Relaxed structures: F-43m SiGe(110) on Pm-3m KZnF3(100)

3 cells of SiGe(110) on 4 of KZnF3(100), with [1-10] along [010]; the film is strained by +3.2% and −2.7% in the plane and +0.4% along its normal. The learned potential PET-MAD placed the film on the substrate, for up to three pairs of terminations. DFT then relaxed up to 6 Å on each side of the interface, with the rest of the substrate held and the rest of the film rigid, and the same atoms of each slab alone.

The interface (F60Ge36H6K20Si36Zn20), relaxed in r2SCAN+rVV10:
178
Lattice="4.0344 0 0 0 16.1376 0 0 0 57.6" pbc="T T F"
F 2.012 2.016 7.043
F 2.012 6.05 7.043
F 2.012 10.085 7.043
F 2.012 14.119 7.043
K 4.032 4.032 7.211
K 4.032 8.067 7.211
K 4.032 12.101 7.211
K 4.032 16.136 7.211
Zn 2.014 2.017 9.036
Zn 2.014 6.051 9.036
Zn 2.014 10.085 9.036
Zn 2.014 14.12 9.036
F 2.014 0 9.079
F 4.032 2.014 9.079
F 2.014 4.034 9.079
F 4.032 6.049 9.079
F 2.014 8.069 9.079
F 4.032 10.083 9.079
F 2.014 12.103 9.079
F 4.032 14.118 9.079
F 2.016 2.016 11.065
K 4.033 4.03 11.101
F 2.016 6.05 11.065
K 4.033 8.065 11.101
F 2.016 10.085 11.065
K 4.033 12.099 11.101
F 2.016 14.119 11.065
K 4.033 16.134 11.101
F 2.017 0 13.081
F 0 2.017 13.081
Zn 2.017 2.017 13.081
F 2.017 4.034 13.081
F 0 6.052 13.081
Zn 2.017 6.052 13.081
F 2.017 8.069 13.081
F 0 10.086 13.081
Zn 2.017 10.086 13.081
F 2.017 12.103 13.081
F 0 14.12 13.081
Zn 2.017 14.12 13.081
K 0 0 15.098
F 2.017 2.017 15.098
K 0 4.034 15.098
F 2.017 6.052 15.098
K 0 8.069 15.098
F 2.017 10.086 15.098
K 0 12.103 15.098
F 2.017 14.12 15.098
F 2.017 0 17.115
F 0 2.017 17.115
Zn 2.017 2.017 17.115
F 2.017 4.034 17.115
F 0 6.052 17.115
Zn 2.017 6.052 17.115
F 2.017 8.069 17.115
F 0 10.086 17.115
Zn 2.017 10.086 17.115
F 2.017 12.103 17.115
F 0 14.12 17.115
Zn 2.017 14.12 17.115
K 0 0 19.133
F 2.017 2.017 19.133
K 0 4.034 19.133
F 2.017 6.052 19.133
K 0 8.069 19.133
F 2.017 10.086 19.133
K 0 12.103 19.133
F 2.017 14.12 19.133
F 1.989 8.061 21.014
F 2.05 0.007 21.09
F 0.014 6.007 21.123
Zn 2.03 6.054 21.12
F 3.952 10.101 21.086
F 0.028 14.115 21.136
F 0.057 2.042 21.161
Zn 2.075 1.998 21.176
F 2.066 4.029 21.224
Zn 1.938 10.079 21.153
F 1.987 12.106 21.182
Zn 2.044 14.134 21.175
K 3.949 8.073 22.95
K 3.981 12.079 23.021
K 0.108 4.039 23.084
F 2.055 6.326 23.125
F 1.696 9.856 23.141
F 2.168 1.827 23.228
F 2.143 14.294 23.197
K 0.117 16.107 23.166
F 1.962 11.938 24.623
F 2.152 4.188 24.785
F 0.194 2.082 24.922
F 0.157 14.086 24.91
F 0.165 6.184 25.037
F 3.501 9.599 24.956
Zn 2.176 6.085 25.079
Zn 2.193 2.247 25.214
Zn 2.155 13.761 25.224
Zn 1.574 10.153 25.251
F 0.603 0.152 26.623
F 2.35 7.242 26.64
Si 0.783 9.829 27.54
Ge 2.524 2.926 27.568
Ge 2.537 13.958 27.633
Si 0.526 15.234 27.868
Ge 2.766 8.557 27.965
Si 0.517 4.111 28.132
Ge 0.613 11.194 29.566
Si 2.617 12.547 29.561
Ge 0.538 0.453 29.786
Si 2.557 1.781 29.756
Ge 0.626 5.787 29.771
Si 2.664 7.091 29.811
Si 0.603 9.883 31.617
Ge 2.607 13.832 31.627
Ge 2.607 3.134 31.701
Si 0.597 4.425 31.743
Ge 2.621 8.537 31.711
Si 0.585 15.183 31.705
Ge 0.594 0.437 33.653
Si 2.612 1.761 33.653
Ge 0.594 5.816 33.653
Si 2.612 7.14 33.653
Ge 0.594 11.196 33.653
Si 2.612 12.52 33.653
Ge 2.612 3.127 35.616
Si 0.595 4.451 35.617
Ge 2.612 8.506 35.616
Si 0.595 9.83 35.617
Ge 2.612 13.885 35.616
Si 0.595 15.209 35.617
Ge 0.594 0.437 37.58
Si 2.612 1.761 37.58
Ge 0.594 5.816 37.58
Si 2.612 7.14 37.58
Ge 0.594 11.196 37.58
Si 2.612 12.52 37.58
Ge 2.612 3.127 39.543
Si 0.595 4.451 39.544
Ge 2.612 8.506 39.543
Si 0.595 9.83 39.544
Ge 2.612 13.885 39.543
Si 0.595 15.209 39.544
Ge 0.594 0.437 41.507
Si 2.612 1.761 41.507
Ge 0.594 5.816 41.507
Si 2.612 7.14 41.507
Ge 0.594 11.196 41.507
Si 2.612 12.52 41.507
Ge 2.612 3.127 43.47
Si 0.595 4.451 43.47
Ge 2.612 8.506 43.47
Si 0.595 9.83 43.47
Ge 2.612 13.885 43.47
Si 0.595 15.209 43.47
Ge 0.598 0.44 45.432
Si 2.615 1.764 45.433
Ge 0.598 5.819 45.432
Si 2.615 7.143 45.433
Ge 0.598 11.198 45.432
Si 2.615 12.523 45.433
Ge 2.615 3.129 47.395
Si 0.598 4.456 47.397
Ge 2.615 8.509 47.395
Si 0.598 9.835 47.397
Ge 2.615 13.888 47.395
Si 0.598 15.214 47.397
Ge 0.599 0.463 49.332
Si 2.616 1.762 49.345
Ge 0.599 5.842 49.332
Si 2.616 7.141 49.345
Ge 0.599 11.221 49.332
Si 2.616 12.52 49.345
H 2.615 2.663 50.536
H 2.615 8.042 50.536
H 2.615 13.421 50.536
H 0.603 4.924 50.567
H 0.603 10.304 50.567
H 0.603 15.683 50.567

The strained slab of F-43m SiGe(110) alone (Ge36H6Si36), relaxed in r2SCAN+rVV10:
78
Lattice="4.0344 0 0 0 16.1376 0 0 0 38.4" pbc="T T F"
Ge 2.616 2.847 7.642
Ge 2.614 8.227 7.643
Ge 2.614 13.606 7.642
Si 0.599 4.003 8.386
Si 0.596 9.382 8.387
Si 0.597 14.761 8.386
Si 2.616 1.761 9.846
Si 2.617 7.14 9.846
Si 2.616 12.519 9.846
Ge 0.599 0.421 9.911
Ge 0.6 5.8 9.91
Ge 0.598 11.179 9.911
Ge 2.616 3.074 11.859
Si 0.599 4.411 11.891
Ge 2.616 8.453 11.859
Si 0.599 9.79 11.891
Ge 2.616 13.832 11.859
Si 0.599 15.169 11.891
Ge 0.598 0.404 13.849
Si 2.616 1.728 13.85
Ge 0.598 5.784 13.849
Si 2.616 7.107 13.85
Ge 0.598 11.163 13.849
Si 2.616 12.487 13.85
Ge 2.615 3.094 15.813
Si 0.599 4.418 15.813
Ge 2.615 8.473 15.813
Si 0.599 9.797 15.813
Ge 2.615 13.852 15.813
Si 0.599 15.176 15.813
Ge 0.598 0.404 17.776
Si 2.616 1.728 17.777
Ge 0.598 5.784 17.776
Si 2.616 7.107 17.777
Ge 0.598 11.163 17.776
Si 2.616 12.487 17.777
Ge 2.615 3.094 19.74
Si 0.599 4.418 19.74
Ge 2.615 8.473 19.74
Si 0.599 9.797 19.74
Ge 2.615 13.852 19.74
Si 0.599 15.176 19.74
Ge 0.598 0.404 21.703
Si 2.616 1.728 21.703
Ge 0.598 5.784 21.703
Si 2.616 7.107 21.703
Ge 0.598 11.163 21.703
Si 2.616 12.487 21.703
Ge 2.615 3.094 23.666
Si 0.599 4.418 23.667
Ge 2.615 8.473 23.666
Si 0.599 9.797 23.667
Ge 2.615 13.852 23.666
Si 0.599 15.176 23.667
Ge 0.602 0.407 25.628
Si 2.619 1.731 25.63
Ge 0.602 5.786 25.628
Si 2.619 7.111 25.63
Ge 0.602 11.165 25.628
Si 2.619 12.49 25.63
Ge 2.619 3.096 27.591
Si 0.602 4.423 27.594
Ge 2.619 8.476 27.591
Si 0.602 9.802 27.594
Ge 2.619 13.855 27.591
Si 0.602 15.181 27.594
Ge 0.603 0.43 29.528
Si 2.62 1.729 29.542
Ge 0.603 5.809 29.528
Si 2.62 7.108 29.542
Ge 0.603 11.188 29.528
Si 2.62 12.487 29.542
H 2.618 2.63 30.732
H 2.618 8.009 30.732
H 2.618 13.388 30.732
H 0.607 4.891 30.763
H 0.607 10.271 30.763
H 0.607 15.65 30.763

The interface (F60Ge36H6K20Si36Zn20), relaxed in r2SCAN+rVV10:
178
Lattice="4.0344 0 0 0 16.1376 0 0 0 57.6" pbc="T T F"
F 2.008 -0.001 6.617
F 4.028 2.02 6.619
F 2.008 4.033 6.617
F 4.028 6.055 6.619
F 2.008 8.067 6.617
F 4.028 10.089 6.619
F 2.008 12.102 6.617
F 4.028 14.123 6.619
Zn 2.01 2.018 6.685
Zn 2.01 6.052 6.685
Zn 2.01 10.087 6.685
Zn 2.01 14.121 6.685
K 4.029 -0.001 8.604
K 4.029 4.034 8.604
K 4.029 8.068 8.604
K 4.029 12.103 8.604
F 2.013 2.017 8.672
F 2.013 6.051 8.672
F 2.013 10.085 8.672
F 2.013 14.12 8.672
F 2.013 0.002 10.683
Zn 2.013 2.019 10.686
F 4.03 2.016 10.682
F 2.013 4.036 10.683
Zn 2.013 6.053 10.686
F 4.03 6.051 10.682
F 2.013 8.071 10.683
Zn 2.013 10.088 10.686
F 4.03 10.085 10.682
F 2.013 12.105 10.683
Zn 2.013 14.122 10.686
F 4.03 14.12 10.682
K 0 0 12.697
F 2.017 2.017 12.697
K 0 4.034 12.697
F 2.017 6.052 12.697
K 0 8.069 12.697
F 2.017 10.086 12.697
K 0 12.103 12.697
F 2.017 14.12 12.697
F 2.017 0 14.714
F 0 2.017 14.714
Zn 2.017 2.017 14.714
F 2.017 4.034 14.714
F 0 6.052 14.714
Zn 2.017 6.052 14.714
F 2.017 8.069 14.714
F 0 10.086 14.714
Zn 2.017 10.086 14.714
F 2.017 12.103 14.714
F 0 14.12 14.714
Zn 2.017 14.12 14.714
K 0 0 16.731
F 2.017 2.017 16.731
K 0 4.034 16.731
F 2.017 6.052 16.731
K 0 8.069 16.731
F 2.017 10.086 16.731
K 0 12.103 16.731
F 2.017 14.12 16.731
F 2.017 0 18.748
F 0 2.017 18.748
Zn 2.017 2.017 18.748
F 2.017 4.034 18.748
F 0 6.052 18.748
Zn 2.017 6.052 18.748
F 2.017 8.069 18.748
F 0 10.086 18.748
Zn 2.017 10.086 18.748
F 2.017 12.103 18.748
F 0 14.12 18.748
Zn 2.017 14.12 18.748
K 0.001 0.009 20.73
K 4.033 8.06 20.746
K 0 12.096 20.724
F 2.017 2.03 20.768
K 0 4.042 20.752
F 2.015 6.045 20.773
F 2.015 10.074 20.755
F 2.018 14.129 20.75
F 2.02 0.001 22.731
F 4.031 10.083 22.73
F 2.017 12.1 22.7
F 0.001 14.119 22.709
F 0 2.02 22.751
Zn 2.018 2.02 22.811
F 2.017 4.039 22.782
Zn 2.014 6.059 22.826
F 4.031 6.051 22.773
F 2.014 8.069 22.751
Zn 2.014 10.084 22.786
Zn 2.018 14.115 22.773
K 0 4.015 24.641
K 4.028 8.113 24.649
K 0.002 12.115 24.559
K 0.008 16.097 24.557
F 2.014 2.002 24.805
F 2.01 6.101 24.82
F 2.009 10.108 24.768
F 2.015 14.08 24.754
Ge 3.84 5.631 27.795
Ge 3.853 10.967 27.839
Ge 3.839 0.293 27.897
Si 1.822 6.789 28.526
Si 1.821 1.457 28.568
Si 1.837 12.145 28.551
Si 3.861 4.59 30.033
Si 3.858 9.905 30.043
Si 3.861 15.284 30.047
Ge 1.842 3.249 30.093
Ge 1.84 8.563 30.091
Ge 1.843 13.948 30.081
Ge 3.857 0.483 32.041
Ge 3.856 11.237 32.044
Si 1.839 1.826 32.062
Ge 3.855 5.876 32.054
Si 1.838 7.203 32.084
Si 1.839 12.574 32.072
Ge 1.838 3.197 34.032
Si 3.856 4.521 34.032
Ge 1.838 8.577 34.032
Si 3.856 9.9 34.032
Ge 1.838 13.956 34.032
Si 3.856 15.28 34.032
Ge 3.855 0.508 35.995
Si 1.839 1.832 35.996
Ge 3.855 5.887 35.995
Si 1.839 7.211 35.996
Ge 3.855 11.266 35.995
Si 1.839 12.59 35.996
Ge 1.838 3.197 37.959
Si 3.856 4.521 37.959
Ge 1.838 8.577 37.959
Si 3.856 9.9 37.959
Ge 1.838 13.956 37.959
Si 3.856 15.28 37.959
Ge 3.855 0.508 39.922
Si 1.839 1.832 39.922
Ge 3.855 5.887 39.922
Si 1.839 7.211 39.922
Ge 3.855 11.266 39.922
Si 1.839 12.59 39.922
Ge 1.838 3.197 41.885
Si 3.856 4.521 41.886
Ge 1.838 8.577 41.885
Si 3.856 9.9 41.886
Ge 1.838 13.956 41.885
Si 3.856 15.28 41.886
Ge 3.855 0.508 43.849
Si 1.839 1.832 43.849
Ge 3.855 5.887 43.849
Si 1.839 7.211 43.849
Ge 3.855 11.266 43.849
Si 1.839 12.59 43.849
Ge 1.841 3.2 45.811
Si 3.858 4.524 45.812
Ge 1.841 8.579 45.811
Si 3.858 9.904 45.812
Ge 1.841 13.958 45.811
Si 3.858 15.283 45.812
Ge 3.859 0.51 47.774
Si 1.842 1.837 47.776
Ge 3.859 5.89 47.774
Si 1.842 7.216 47.776
Ge 3.859 11.269 47.774
Si 1.842 12.595 47.776
Ge 1.842 3.223 49.711
Si 3.86 4.522 49.724
Ge 1.842 8.602 49.711
Si 3.86 9.901 49.724
Ge 1.842 13.981 49.711
Si 3.86 15.28 49.724
H 3.858 0.044 50.915
H 1.847 2.305 50.946
H 3.858 5.423 50.915
H 1.847 7.685 50.946
H 3.858 10.802 50.915
H 1.847 13.064 50.946
